Relaxed surfaces of SrBa3RaO9 (P4/nmm)

Miller indices refer to the conventional cell with roughly a = 3.8 Å, c = 32.7 Å. A slab's termination, or an adsorbate's site, needn't be the most stable one. Unless it was free, the lattice is the bulk crystal's, which may come from another functional.

A (001) slab (6 Ba, 18 O, 2 Ra and 2 Sr atoms), relaxed in r2SCAN:
28
Lattice="3.8203 0 0 0 3.8203 0 0 0 46.7532" pbc="T T F"
O 2.865 2.865 7.96
Ba 0.955 0.955 8.73
O 2.865 2.865 9.451
O 0.955 0.955 11.381
Ba 2.865 2.865 12.118
O 0.955 0.955 12.86
O 2.865 2.865 14.802
Ba 0.955 0.955 15.544
O 2.865 2.865 16.285
O 0.955 0.955 18.271
Ra 2.865 2.865 19.065
O 0.955 0.955 19.747
O 2.865 2.865 22.131
Sr 0.955 0.955 22.16
O 0.955 0.955 24.623
Sr 2.865 2.865 24.593
O 2.865 2.865 27.007
Ra 0.955 0.955 27.688
O 2.865 2.865 28.482
O 0.955 0.955 30.468
Ba 2.865 2.865 31.21
O 0.955 0.955 31.951
O 2.865 2.865 33.893
Ba 0.955 0.955 34.635
O 2.865 2.865 35.372
O 0.955 0.955 37.303
Ba 2.865 2.865 38.023
O 0.955 0.955 38.793

A (001) slab (12 Ba, 36 O, 4 Ra and 4 Sr atoms), relaxed in r2SCAN with the first 28 atoms held:
56
Lattice="3.8203 0 0 0 3.8203 0 0 0 79.5287" pbc="T T F"
O 0.955 0.955 24.622
Sr 2.865 2.865 24.593
O 2.865 2.865 27.008
Ra 0.955 0.955 27.689
O 2.865 2.865 28.483
O 0.955 0.955 30.468
Ba 2.865 2.865 31.209
O 0.955 0.955 31.951
O 2.865 2.865 33.889
Ba 0.955 0.955 34.63
O 2.865 2.865 35.369
O 0.955 0.955 37.313
Ba 2.865 2.865 38.053
O 0.955 0.955 38.793
O 2.865 2.865 40.736
Ba 0.955 0.955 41.476
O 2.865 2.865 42.216
O 0.955 0.955 44.159
Ba 2.865 2.865 44.899
O 0.955 0.955 45.639
O 2.865 2.865 47.578
Ba 0.955 0.955 48.319
O 2.865 2.865 49.061
O 0.955 0.955 51.046
Ra 2.865 2.865 51.84
O 0.955 0.955 52.521
Sr 0.955 0.955 54.935
O 2.865 2.865 54.907
O 2.865 2.865 7.96
Ba 0.955 0.955 8.73
O 2.865 2.865 9.451
O 0.955 0.955 11.381
Ba 2.865 2.865 12.118
O 0.955 0.955 12.86
O 2.865 2.865 14.802
Ba 0.955 0.955 15.544
O 2.865 2.865 16.285
O 0.955 0.955 18.271
Ra 2.865 2.865 19.065
O 0.955 0.955 19.747
O 2.865 2.865 22.131
Sr 0.955 0.955 22.16
O 0.955 0.955 57.398
Sr 2.865 2.865 57.369
O 2.865 2.865 59.782
Ra 0.955 0.955 60.464
O 2.865 2.865 61.257
O 0.955 0.955 63.244
Ba 2.865 2.865 63.985
O 0.955 0.955 64.726
O 2.865 2.865 66.669
Ba 0.955 0.955 67.411
O 2.865 2.865 68.148
O 0.955 0.955 70.078
Ba 2.865 2.865 70.799
O 0.955 0.955 71.569
